Relaxed structures: P212121 Ag2SiO3(011) on P42/mnm TiO2(100)

1 cell of Ag2SiO3(011) on 4 of TiO2(100), with [100] along [010]; the film is strained by +0.8% and −2.8% in the plane and +1.2% along its normal. The learned potential PET-MAD placed the film on the substrate, for up to three pairs of terminations. DFT then relaxed up to 6 Å on each side of the interface, with the rest of the substrate held and the rest of the film rigid, and the same atoms of each slab alone.

The interface (32 Ag, 112 O, 16 Si and 32 Ti atoms), relaxed in r2SCAN+rVV10:
192
Lattice="0 4.5875 0 -11.8296 0 0 0 0 56" pbc="T T F"
O -8.874 1.715 7.517
O -5.917 1.715 7.517
O -2.959 1.715 7.517
O -0.002 1.715 7.517
Ti -10.354 2.211 8.492
Ti -7.397 2.211 8.492
Ti -4.44 2.211 8.492
Ti -1.482 2.211 8.492
O -11.827 3.413 9.274
O -8.87 3.413 9.274
O -5.912 3.413 9.274
O -2.955 3.413 9.274
O -10.35 1.005 9.86
O -7.393 1.005 9.86
O -4.435 1.005 9.86
O -1.478 1.005 9.86
Ti -8.882 4.555 10.734
Ti -5.925 4.555 10.734
Ti -2.967 4.555 10.734
Ti -0.01 4.555 10.734
O -10.352 3.74 11.628
O -7.394 3.74 11.628
O -4.437 3.74 11.628
O -1.479 3.74 11.628
O -8.872 1.45 12.142
O -5.914 1.45 12.142
O -2.957 1.45 12.142
O 0 1.45 12.142
Ti -10.351 2.294 13.047
Ti -7.394 2.294 13.047
Ti -4.436 2.294 13.047
Ti -1.479 2.294 13.047
O -8.872 3.192 13.945
O -5.915 3.192 13.945
O -2.957 3.192 13.945
O 0 3.192 13.945
O -10.351 0.898 14.443
O -7.394 0.898 14.443
O -4.436 0.898 14.443
O -1.479 0.898 14.443
Ti -8.872 0 15.341
Ti -5.915 0 15.341
Ti -2.957 0 15.341
Ti 0 0 15.341
O -10.351 3.689 16.239
O -7.394 3.689 16.239
O -4.436 3.689 16.239
O -1.479 3.689 16.239
O -8.872 1.396 16.736
O -5.915 1.396 16.736
O -2.957 1.396 16.736
O 0 1.396 16.736
Ti -10.351 2.294 17.634
Ti -7.394 2.294 17.634
Ti -4.436 2.294 17.634
Ti -1.479 2.294 17.634
O -8.872 3.192 18.532
O -5.915 3.192 18.532
O -2.957 3.192 18.532
O 0 3.192 18.532
O -10.351 0.898 19.03
O -7.394 0.898 19.03
O -4.436 0.898 19.03
O -1.479 0.898 19.03
Ti -8.872 0 19.928
Ti -5.915 0 19.928
Ti -2.957 0 19.928
Ti 0 0 19.928
O -10.356 3.678 20.789
O -7.393 3.686 20.782
O -4.428 3.707 20.826
O -1.479 3.712 20.817
O -8.873 1.362 21.35
O -5.883 1.393 21.39
O -2.976 1.419 21.393
O -0.012 1.387 21.359
Ti -10.343 2.233 22.12
Ti -7.291 2.321 22.228
Ti -1.543 2.251 22.266
Ti -4.454 2.38 22.346
O -11.803 3.309 23.043
O -8.882 3.298 22.967
O -5.945 3.326 23.047
O -2.945 3.311 23.146
O -10.339 1.145 23.724
O -7.413 1.141 23.737
O -4.399 1.099 23.829
O -1.444 1.126 23.75
Ti -8.857 4.51 24.278
Ti -11.781 4.501 24.377
Ti -3.092 4.497 24.672
Ti -5.951 0.196 24.774
O -4.602 3.649 25.262
O -7.485 3.874 25.347
O -10.279 3.889 25.36
O -1.402 3.936 25.378
Ag -1.567 2.038 26.212
Ag -9.577 1.823 26.346
O -5.783 1.284 26.398
O -3.217 0.59 26.681
O -11.789 1.01 27.339
Ag -7.118 3.071 27.349
Si -4.573 1.024 27.457
O -8.489 0.251 28.14
Ag -1.632 4.055 28.119
O -4.108 2.248 28.434
O -10.337 2.939 28.358
O -5.2 4.522 28.528
Si -11.42 1.752 28.704
Si -9.529 4.12 29.154
Ag -7.359 1.498 29.532
O -0.807 2.425 29.539
Si -4.614 3.358 29.529
O -10.652 0.642 29.663
Ag -2.263 1.018 30.362
O -5.812 2.744 30.457
O -8.827 3.494 30.456
O -3.449 3.853 30.51
Ag -0.208 3.701 31.31
Ag -9.746 1.948 31.623
Ag -6.974 4.264 31.647
Ag -4.793 1.405 32.011
O -1.469 1.888 32.493
O -11.023 0.55 32.741
O -7.909 1.126 32.91
Ag -2.934 3.333 33.006
Si -0.432 1.25 33.533
Ag -9.508 3.891 33.812
O -4.356 0.146 33.863
O -6.223 2.892 33.895
Si -7.343 1.744 34.271
O -1.146 0.102 34.482
O -11.676 2.394 34.568
Si -5.474 4.037 34.808
O -6.594 0.6 35.191
O -8.476 2.458 35.193
Ag -3.321 1.6 35.253
Si -0.554 3.547 35.518
Ag -9.895 1.05 36.062
O -4.878 3.396 36.15
O -1.788 2.866 36.322
O -11.343 4.16 36.564
Ag -8.017 3.696 37.048
Ag -5.833 1.948 37.415
Ag -3.061 4.264 37.439
Ag -0.88 1.405 37.803
O -9.386 1.888 38.285
O -7.11 0.55 38.533
O -3.996 1.126 38.702
Ag -10.85 3.333 38.798
Si -8.348 1.25 39.325
Ag -5.595 3.891 39.604
O -0.443 0.146 39.655
O -2.309 2.892 39.687
Si -3.43 1.744 40.063
O -9.063 0.102 40.274
O -7.763 2.394 40.36
Si -1.561 4.037 40.6
O -2.68 0.6 40.983
Ag -11.238 1.6 41.045
O -4.563 2.458 40.985
Si -8.471 3.547 41.31
Ag -5.981 1.05 41.854
O -0.965 3.396 41.942
O -9.705 2.866 42.114
O -7.43 4.16 42.356
Ag -4.103 3.696 42.84
Ag -1.92 1.948 43.207
Ag -10.977 4.264 43.231
Ag -8.721 1.377 43.653
O -5.59 1.803 44.214
O -3.246 0.58 44.251
O -11.742 1.363 44.29
Ag -6.933 3.374 44.741
Si -4.425 1.243 45.161
Ag -1.688 3.963 45.222
O -10.091 3.03 45.515
O -8.252 0.235 45.726
Si -11.282 1.918 45.712
O -3.742 2.395 46.107
O -4.97 0.08 46.196
Si -9.518 4.2 46.533
O -0.655 2.579 46.584
O -10.694 0.742 46.659
Ag -6.893 1.473 46.943
Si -4.286 3.527 47.212
Ag -1.964 1.144 47.465
O -3.039 4.069 48.044
O -5.453 2.844 48.086
O -9.382 3.704 48.057
Ag -0.038 3.911 48.348
Ag -7.35 3.61 48.458

The strained slab of P212121 Ag2SiO3(011) alone (32 Ag, 48 O and 16 Si atoms), relaxed in r2SCAN+rVV10:
96
Lattice="0 4.5875 0 -11.8296 0 0 0 0 35.84" pbc="T T F"
Ag -1.556 1.303 6.893
Ag -8.904 1.641 7.003
O -3.466 0.564 7.273
O -11.352 1.393 7.309
O -5.878 1.783 7.296
Ag -6.954 3.45 7.869
Si -4.636 1.247 8.14
Ag -2.042 3.761 8.413
O -10.071 3.045 8.695
O -8.264 0.293 8.766
Si -11.233 1.903 8.829
O -5.188 0.121 9.242
O -3.965 2.394 9.157
O -0.681 2.523 9.623
Si -9.464 4.214 9.639
O -10.649 0.744 9.852
Ag -7.267 1.698 10.126
Si -4.518 3.552 10.192
Ag -1.995 1.079 10.616
O -5.7 2.891 11.094
O -8.996 3.646 11.055
O -3.348 4.106 11.139
Ag -0.218 3.657 11.705
Ag -9.778 1.961 12.114
Ag -7.005 4.277 12.138
Ag -4.825 1.418 12.501
O -1.501 1.901 12.983
O -11.055 0.563 13.232
O -7.94 1.139 13.401
Ag -2.965 3.346 13.496
Si -0.463 1.262 14.023
Ag -9.54 3.904 14.303
O -4.387 0.159 14.354
O -6.254 2.905 14.385
Si -7.374 1.756 14.761
O -1.178 0.115 14.973
O -11.707 2.407 15.059
Si -5.505 4.05 15.298
O -6.625 0.612 15.682
Ag -3.353 1.613 15.744
O -8.507 2.471 15.684
Si -0.586 3.56 16.008
Ag -9.926 1.062 16.553
O -4.91 3.408 16.64
O -1.82 2.879 16.812
O -11.374 4.173 17.055
Ag -8.048 3.708 17.538
Ag -5.865 1.961 17.906
Ag -3.092 4.277 17.93
Ag -0.911 1.418 18.293
O -9.417 1.901 18.775
O -7.142 0.563 19.024
O -4.027 1.139 19.193
Ag -10.882 3.346 19.289
Si -8.38 1.262 19.815
O -0.474 0.159 20.146
Ag -5.626 3.904 20.095
O -2.341 2.905 20.177
Si -3.461 1.756 20.553
O -9.094 0.115 20.765
O -7.794 2.407 20.851
Si -1.592 4.05 21.09
O -2.712 0.612 21.474
Ag -11.269 1.613 21.536
O -4.594 2.471 21.476
Si -8.502 3.56 21.8
Ag -6.013 1.062 22.345
O -0.997 3.408 22.432
O -9.736 2.879 22.605
O -7.461 4.173 22.847
Ag -4.135 3.708 23.33
Ag -1.951 1.961 23.698
Ag -11.009 4.277 23.722
Ag -8.752 1.389 24.144
O -3.278 0.593 24.742
O -5.622 1.815 24.704
O -11.773 1.376 24.78
Ag -6.964 3.387 25.231
Si -4.456 1.256 25.651
Ag -1.72 3.976 25.713
O -10.123 3.043 26.006
O -8.284 0.247 26.217
Si -11.313 1.931 26.202
O -3.774 2.408 26.598
O -5.001 0.093 26.686
Si -9.55 4.213 27.023
O -10.725 0.754 27.15
O -0.687 2.592 27.075
Ag -6.925 1.486 27.433
Si -4.318 3.54 27.703
Ag -1.995 1.157 27.955
O -9.413 3.717 28.547
O -3.07 4.082 28.534
O -5.484 2.857 28.577
Ag -0.07 3.924 28.838
Ag -7.382 3.623 28.948

The interface (32 Ag, 112 O, 16 Si and 32 Ti atoms), relaxed in r2SCAN+rVV10:
192
Lattice="0 4.5875 0 -11.8296 0 0 0 0 56" pbc="T T F"
O -8.874 1.715 7.294
O -5.917 1.715 7.294
O -2.959 1.715 7.294
O -0.002 1.715 7.294
Ti -10.354 2.211 8.269
Ti -7.397 2.211 8.269
Ti -4.44 2.211 8.269
Ti -1.482 2.211 8.269
O -11.827 3.413 9.05
O -8.87 3.413 9.05
O -5.912 3.413 9.05
O -2.955 3.413 9.05
O -10.35 1.005 9.637
O -7.393 1.005 9.637
O -4.435 1.005 9.637
O -1.478 1.005 9.637
Ti -8.882 4.555 10.51
Ti -5.925 4.555 10.51
Ti -2.967 4.555 10.51
Ti -0.01 4.555 10.51
O -10.352 3.74 11.405
O -7.394 3.74 11.405
O -4.437 3.74 11.405
O -1.479 3.74 11.405
O -8.872 1.45 11.919
O -5.914 1.45 11.919
O -2.957 1.45 11.919
O 0 1.45 11.919
Ti -10.351 2.294 12.824
Ti -7.394 2.294 12.824
Ti -4.436 2.294 12.824
Ti -1.479 2.294 12.824
O -8.872 3.192 13.722
O -5.915 3.192 13.722
O -2.957 3.192 13.722
O 0 3.192 13.722
O -10.351 0.898 14.22
O -7.394 0.898 14.22
O -4.436 0.898 14.22
O -1.479 0.898 14.22
Ti -8.872 0 15.118
Ti -5.915 0 15.118
Ti -2.957 0 15.118
Ti 0 0 15.118
O -10.351 3.689 16.015
O -7.394 3.689 16.015
O -4.436 3.689 16.015
O -1.479 3.689 16.015
O -8.872 1.396 16.513
O -5.915 1.396 16.513
O -2.957 1.396 16.513
O 0 1.396 16.513
Ti -10.351 2.294 17.411
Ti -7.394 2.294 17.411
Ti -4.436 2.294 17.411
Ti -1.479 2.294 17.411
O -8.872 3.192 18.309
O -5.915 3.192 18.309
O -2.957 3.192 18.309
O 0 3.192 18.309
O -10.351 0.898 18.807
O -7.394 0.898 18.807
O -4.436 0.898 18.807
O -1.479 0.898 18.807
Ti -8.872 0 19.705
Ti -5.915 0 19.705
Ti -2.957 0 19.705
Ti 0 0 19.705
O -10.351 3.689 20.568
O -7.387 3.708 20.601
O -4.437 3.7 20.593
O -1.481 3.684 20.561
O -11.815 1.369 21.12
O -2.98 1.38 21.131
O -8.845 1.396 21.172
O -5.928 1.41 21.175
Ti -1.472 2.226 21.877
Ti -10.248 2.321 22.005
Ti -4.521 2.271 22.033
Ti -7.41 2.381 22.154
O -8.9 3.326 22.841
O -2.922 3.305 22.799
O -0.019 3.297 22.766
O -5.902 3.304 22.91
O -10.361 1.146 23.532
O -1.47 1.148 23.45
O -7.36 1.089 23.616
O -4.403 1.121 23.555
Ti -11.793 4.526 24.057
Ti -2.953 4.517 24.104
Ti -6.035 4.517 24.505
Ti -8.899 0.163 24.57
O -7.527 3.631 25.055
O -4.359 3.813 25.104
O -10.439 3.864 25.126
O -1.422 4.059 25.189
Ag -1.126 1.911 25.935
Ag -4.07 2.01 26.07
O -8.697 1.223 26.216
O -6.1 0.644 26.392
Ag -10.131 2.809 27.06
Si -7.445 0.972 27.242
O -3.002 0.724 27.346
O -11.296 4.5 28.017
Ag -4.665 3.85 28.056
O -6.973 2.188 28.228
O -1.383 2.657 28.199
O -8.021 4.461 28.33
Si -2.47 1.498 28.647
Si -0.543 3.832 29.006
Ag -10.204 1.291 29.332
Si -7.515 3.268 29.34
O -1.645 0.373 29.522
O -3.633 2.219 29.506
Ag -5.178 0.882 30.259
O -8.708 2.639 30.262
O -11.697 3.197 30.317
O -6.336 3.709 30.338
Ag -3.119 3.548 31.2
Ag -0.873 1.781 31.5
Ag -9.93 4.097 31.524
Ag -7.749 1.238 31.887
O -4.425 1.721 32.369
O -2.15 0.383 32.618
O -10.865 0.959 32.787
Ag -5.89 3.166 32.883
Si -3.388 1.082 33.41
Ag -0.634 3.724 33.689
O -7.312 4.566 33.74
O -9.179 2.725 33.771
Si -10.299 1.577 34.148
O -2.802 2.228 34.445
O -4.102 4.523 34.359
Si -8.43 3.87 34.684
O -9.55 0.432 35.068
Ag -6.277 1.433 35.13
O -11.432 2.291 35.07
Si -3.51 3.38 35.395
Ag -1.021 0.882 35.939
O -7.835 3.228 36.026
O -4.744 2.699 36.199
O -2.469 3.993 36.441
Ag -10.973 3.529 36.924
Ag -8.789 1.781 37.292
Ag -6.017 4.097 37.316
Ag -3.836 1.238 37.679
O -0.512 1.721 38.162
O -10.066 0.383 38.41
O -6.952 0.959 38.579
Ag -1.977 3.166 38.675
Si -11.304 1.082 39.202
Ag -8.551 3.724 39.481
O -3.399 4.566 39.532
O -5.266 2.725 39.563
Si -6.386 1.577 39.94
O -10.719 2.228 40.237
O -0.189 4.523 40.151
Si -4.517 3.87 40.477
O -5.636 0.432 40.86
Ag -2.364 1.433 40.922
O -7.519 2.291 40.862
Si -11.427 3.38 41.187
Ag -8.937 0.882 41.731
O -3.921 3.228 41.819
O -0.831 2.699 41.991
O -10.386 3.993 42.233
Ag -7.059 3.529 42.716
Ag -4.876 1.781 43.084
Ag -2.103 4.097 43.108
Ag -0.011 1.318 43.547
O -8.524 1.697 44.014
O -6.205 0.399 44.199
O -3.014 0.977 44.368
Ag -9.919 3.27 44.438
Si -7.434 1.087 45.005
Ag -4.602 3.72 45.19
O -11.372 0.052 45.324
O -1.397 2.789 45.415
Si -2.511 1.617 45.767
O -6.83 2.239 46.024
O -8.103 4.537 46.013
Si -0.661 3.955 46.322
Ag -10.487 1.682 46.621
O -3.712 2.28 46.611
O -1.77 0.495 46.699
Si -7.485 3.373 47.004
Ag -4.92 0.788 47.457
O -11.811 3.316 47.626
O -8.704 2.712 47.882
O -6.4 3.96 48.062
Ag -10.152 4.364 48.543
Ag -7.62 1.058 48.691

The strained slab of P212121 Ag2SiO3(011) alone (32 Ag, 48 O and 16 Si atoms), relaxed in r2SCAN+rVV10:
96
Lattice="0 4.5875 0 -11.8296 0 0 0 0 35.84" pbc="T T F"
Ag -4.496 1.139 6.714
Ag -0.012 1.475 6.825
O -6.406 0.4 7.095
O -2.462 1.23 7.129
O -8.818 1.618 7.119
Ag -9.893 3.285 7.693
Si -7.576 1.083 7.962
Ag -4.981 3.597 8.235
O -1.178 2.878 8.518
O -11.204 0.129 8.59
Si -2.342 1.738 8.65
O -6.904 2.229 8.978
O -8.127 4.544 9.065
O -3.62 2.359 9.444
Si -0.575 4.049 9.462
O -1.762 0.577 9.672
Ag -10.206 1.533 9.949
Si -7.456 3.388 10.014
Ag -4.934 0.915 10.437
O -8.638 2.725 10.916
O -0.107 3.484 10.88
O -6.286 3.942 10.961
Ag -3.157 3.492 11.526
Ag -0.886 1.795 11.935
Ag -9.943 4.111 11.959
Ag -7.762 1.252 12.322
O -4.438 1.735 12.805
O -2.163 0.397 13.053
O -10.878 0.973 13.222
Ag -5.903 3.18 13.318
Si -3.401 1.097 13.845
Ag -0.647 3.738 14.124
O -9.192 2.739 14.206
O -7.325 4.581 14.175
Si -10.312 1.591 14.583
O -4.115 4.537 14.794
O -2.815 2.242 14.88
Si -8.443 3.885 15.12
O -9.563 0.447 15.503
O -11.445 2.305 15.505
Ag -6.29 1.448 15.565
Si -3.523 3.394 15.83
Ag -1.034 0.897 16.374
O -7.848 3.243 16.462
O -4.757 2.714 16.634
O -2.482 4.007 16.876
Ag -10.986 3.543 17.36
Ag -8.802 1.795 17.727
Ag -6.03 4.111 17.751
Ag -3.849 1.252 18.115
O -0.525 1.735 18.597
O -10.079 0.397 18.845
O -6.965 0.973 19.014
Ag -1.99 3.18 19.11
Si -11.317 1.097 19.637
Ag -8.564 3.738 19.916
O -5.278 2.739 19.999
O -3.412 4.581 19.967
Si -6.399 1.591 20.375
O -0.202 4.537 20.586
O -10.732 2.242 20.672
Si -4.53 3.885 20.912
O -5.649 0.447 21.296
O -7.532 2.305 21.297
Ag -2.377 1.448 21.357
Si -11.44 3.394 21.622
Ag -8.95 0.897 22.166
O -3.934 3.243 22.254
O -0.844 2.714 22.426
O -10.399 4.007 22.668
Ag -7.072 3.543 23.152
Ag -4.889 1.795 23.519
Ag -2.116 4.111 23.543
Ag -0.024 1.333 23.982
O -8.537 1.711 24.449
O -6.218 0.413 24.634
O -3.027 0.992 24.803
Ag -9.932 3.284 24.873
Si -7.447 1.101 25.44
Ag -4.615 3.734 25.625
O -11.385 0.067 25.759
O -1.41 2.803 25.85
Si -2.524 1.631 26.202
O -8.116 4.551 26.448
O -6.843 2.253 26.459
Si -0.674 3.969 26.757
O -3.725 2.295 27.046
O -1.783 0.509 27.134
Ag -10.5 1.696 27.056
Si -7.498 3.387 27.439
Ag -4.933 0.803 27.892
O -11.824 3.331 28.061
O -8.717 2.726 28.317
O -6.413 3.974 28.497
Ag -10.165 4.378 28.978
Ag -7.633 1.072 29.127

The interface (32 Ag, 112 O, 16 Si and 32 Ti atoms), relaxed in r2SCAN+rVV10:
192
Lattice="0 4.5875 0 -11.8296 0 0 0 0 56" pbc="T T F"
O -8.874 1.715 6.937
O -5.917 1.715 6.937
O -2.959 1.715 6.937
O -0.002 1.715 6.937
Ti -10.354 2.211 7.912
Ti -7.397 2.211 7.912
Ti -4.44 2.211 7.912
Ti -1.482 2.211 7.912
O -11.827 3.413 8.694
O -8.87 3.413 8.694
O -5.912 3.413 8.694
O -2.955 3.413 8.694
O -10.35 1.005 9.28
O -7.393 1.005 9.28
O -4.435 1.005 9.28
O -1.478 1.005 9.28
Ti -8.882 4.555 10.154
Ti -5.925 4.555 10.154
Ti -2.967 4.555 10.154
Ti -0.01 4.555 10.154
O -10.352 3.74 11.049
O -7.394 3.74 11.049
O -4.437 3.74 11.049
O -1.479 3.74 11.049
O -8.872 1.45 11.563
O -5.914 1.45 11.563
O -2.957 1.45 11.563
O 0 1.45 11.563
Ti -10.351 2.294 12.467
Ti -7.394 2.294 12.467
Ti -4.436 2.294 12.467
Ti -1.479 2.294 12.467
O -8.872 3.192 13.365
O -5.915 3.192 13.365
O -2.957 3.192 13.365
O 0 3.192 13.365
O -10.351 0.898 13.863
O -7.394 0.898 13.863
O -4.436 0.898 13.863
O -1.479 0.898 13.863
Ti -8.872 0 14.761
Ti -5.915 0 14.761
Ti -2.957 0 14.761
Ti 0 0 14.761
O -10.351 3.689 15.659
O -7.394 3.689 15.659
O -4.436 3.689 15.659
O -1.479 3.689 15.659
O -8.872 1.396 16.157
O -5.915 1.396 16.157
O -2.957 1.396 16.157
O 0 1.396 16.157
Ti -10.351 2.294 17.055
Ti -7.394 2.294 17.055
Ti -4.436 2.294 17.055
Ti -1.479 2.294 17.055
O -8.872 3.192 17.953
O -5.915 3.192 17.953
O -2.957 3.192 17.953
O 0 3.192 17.953
O -10.351 0.898 18.451
O -7.394 0.898 18.451
O -4.436 0.898 18.451
O -1.479 0.898 18.451
Ti -8.872 0 19.349
Ti -5.915 0 19.349
Ti -2.957 0 19.349
Ti 0 0 19.349
O -10.353 3.72 20.248
O -7.395 3.728 20.247
O -4.43 3.723 20.247
O -1.479 3.724 20.254
O -8.869 1.427 20.785
O -5.913 1.425 20.793
O -2.95 1.431 20.79
O -0.007 1.425 20.789
Ti -10.351 2.272 21.639
Ti -4.43 2.291 21.649
Ti -7.391 2.289 21.672
Ti -1.485 2.275 21.687
O -11.827 3.312 22.521
O -8.894 3.332 22.509
O -5.898 3.341 22.491
O -2.952 3.328 22.543
O -10.363 1.114 23.139
O -4.412 1.135 23.14
O -1.47 1.118 23.176
O -7.404 1.166 23.155
Ti -11.816 4.506 23.894
Ti -8.908 4.53 23.894
Ti -2.968 4.525 23.945
Ti -5.883 4.562 23.855
O -7.377 3.928 24.744
O -4.456 3.96 24.847
O -10.36 3.942 24.859
O -1.464 3.906 24.886
Ag -2.108 2.342 26.202
Ag -6.961 2.547 26.236
O -8.486 4.426 27.133
O -2.926 0.711 27.209
O -6.111 1.011 27.351
Ag -9.928 2.991 27.563
Si -7.386 0.405 28.142
Ag -4.591 2.377 28.227
O -1.304 3.508 28.294
O -11.296 1.627 28.382
Si -2.43 0.085 28.597
O -8.08 1.545 29.117
O -6.781 3.837 29.157
Si -0.608 2.358 29.254
O -3.612 3.945 29.46
O -1.767 1.224 29.594
Ag -10.303 0.176 29.747
Si -7.517 2.721 30.113
Ag -5.003 0.683 30.477
O -0.106 3.012 30.634
O -8.771 3.45 30.847
O -6.462 2.098 31.15
Ag -3.232 2.706 31.416
Ag -10.127 2.12 31.912
Ag -1.07 4.436 31.888
Ag -7.947 0.392 32.275
O -4.623 4.496 32.758
O -2.347 1.246 33.006
O -11.062 0.671 33.175
Ag -6.087 3.051 33.271
Si -3.585 0.547 33.798
O -7.509 1.651 34.128
Ag -0.832 2.494 34.077
O -9.376 3.492 34.159
Si -10.496 0.053 34.536
O -4.3 1.695 34.747
O -3 3.99 34.833
Si -8.627 2.347 35.073
Ag -6.475 0.196 35.518
O -9.747 1.197 35.456
O -11.629 3.926 35.458
Si -3.708 2.837 35.783
Ag -1.218 0.747 36.327
O -8.032 2.989 36.415
O -4.942 3.518 36.587
O -2.667 2.224 36.829
Ag -11.17 2.689 37.312
Ag -6.214 2.12 37.704
Ag -8.987 4.436 37.68
Ag -4.033 0.392 38.067
O -0.71 4.496 38.55
O -10.264 1.246 38.798
O -7.149 0.671 38.967
Ag -2.174 3.051 39.063
Si -11.502 0.547 39.59
O -3.596 1.651 39.92
Ag -8.748 2.494 39.869
O -5.463 3.492 39.952
Si -6.583 0.053 40.328
O -0.387 1.695 40.539
O -10.916 3.99 40.625
Si -4.714 2.347 40.865
O -5.834 1.197 41.248
Ag -2.562 0.196 41.31
O -7.716 3.926 41.25
Si -11.624 2.837 41.575
Ag -9.135 0.747 42.119
O -4.119 2.989 42.207
O -1.028 3.518 42.379
O -10.583 2.224 42.621
Ag -7.257 2.689 43.105
Ag -2.301 2.12 43.496
Ag -5.073 4.436 43.472
Ag -0.205 0.337 44.008
O -8.75 4.437 44.343
O -6.426 1.172 44.55
O -3.101 0.538 44.662
Ag -10.213 2.904 44.87
Si -7.664 0.474 45.336
Ag -4.894 2.452 45.542
O -11.613 1.546 45.956
O -1.509 3.473 45.981
Si -2.743 4.564 46.125
O -8.351 1.64 46.289
O -7.078 3.919 46.369
Si -0.937 2.239 46.899
O -3.978 3.886 46.901
Ag -10.37 0.113 47.015
O -2.167 1.163 47.098
Si -7.788 2.79 47.34
Ag -5.245 0.756 47.771
O -9.04 3.423 48.15
O -6.718 2.175 48.39
O -0.469 2.611 48.395
Ag -0.549 0.196 48.851
Ag -8.004 0.522 49.034

The strained slab of P212121 Ag2SiO3(011) alone (32 Ag, 48 O and 16 Si atoms), relaxed in r2SCAN+rVV10:
96
Lattice="0 4.5875 0 -11.8296 0 0 0 0 35.84" pbc="T T F"
Ag -7.182 2.816 6.575
Ag -2.774 2.524 6.756
O -2.863 0.354 7.21
O -8.459 4.482 7.225
O -6.138 1.127 7.47
Ag -9.925 3.056 7.861
Si -7.391 0.501 8.281
O -1.19 3.494 8.541
Ag -4.809 2.421 8.577
O -11.214 1.617 8.741
Si -2.424 4.568 8.714
O -8.104 1.629 9.248
O -6.839 3.934 9.329
Si -0.626 2.299 9.51
O -1.867 1.216 9.638
O -3.598 3.872 9.627
Ag -10.306 0.17 10.08
Si -7.53 2.775 10.285
Ag -4.971 0.64 10.745
O -0.267 2.849 10.977
O -8.777 3.473 11.057
O -6.45 2.151 11.284
Ag -3.181 2.695 11.616
Ag -10.115 2.144 12.139
Ag -1.058 4.46 12.115
Ag -7.935 0.416 12.502
O -4.611 4.52 12.985
O -2.335 1.27 13.233
O -11.05 0.695 13.402
Ag -6.075 3.075 13.498
Si -3.573 0.571 14.025
Ag -0.82 2.518 14.304
O -7.497 1.675 14.355
O -9.364 3.516 14.387
Si -10.484 0.077 14.763
O -4.288 1.719 14.974
O -2.988 4.014 15.06
Si -8.615 2.371 15.3
Ag -6.463 0.22 15.745
O -9.735 1.221 15.683
O -11.617 3.95 15.685
Si -3.696 2.861 16.01
Ag -1.206 0.771 16.554
O -8.02 3.013 16.642
O -4.93 3.542 16.814
O -2.655 2.248 17.056
Ag -11.158 2.713 17.54
Ag -6.202 2.144 17.931
Ag -8.975 4.46 17.907
Ag -4.021 0.416 18.295
O -0.697 4.52 18.777
O -10.252 1.27 19.025
O -7.137 0.695 19.194
Ag -2.162 3.075 19.29
Si -11.489 0.571 19.817
O -3.584 1.675 20.147
Ag -8.736 2.518 20.096
O -5.451 3.516 20.179
Si -6.571 0.077 20.555
O -0.374 1.719 20.767
O -10.904 4.014 20.852
Si -4.702 2.371 21.092
Ag -2.549 0.22 21.538
O -5.822 1.221 21.476
O -7.704 3.95 21.477
Si -11.612 2.861 21.802
Ag -9.123 0.771 22.346
O -4.107 3.013 22.434
O -1.016 3.542 22.606
O -10.571 2.248 22.849
Ag -7.245 2.713 23.332
Ag -2.289 2.144 23.724
Ag -5.061 4.46 23.7
Ag -0.193 0.361 24.235
O -8.738 4.461 24.571
O -6.414 1.196 24.777
O -3.089 0.561 24.889
Ag -10.201 2.928 25.097
Si -7.652 0.498 25.563
Ag -4.882 2.476 25.769
O -11.601 1.57 26.183
O -1.497 3.497 26.208
Si -2.731 0 26.352
O -8.339 1.664 26.516
O -7.066 3.943 26.596
Si -0.925 2.263 27.126
O -3.966 3.91 27.128
Ag -10.357 0.137 27.242
O -2.155 1.187 27.325
Si -7.776 2.814 27.567
Ag -5.233 0.78 27.998
O -9.028 3.447 28.377
O -6.706 2.199 28.618
O -0.457 2.635 28.622
Ag -0.537 0.22 29.078
Ag -7.992 0.546 29.261
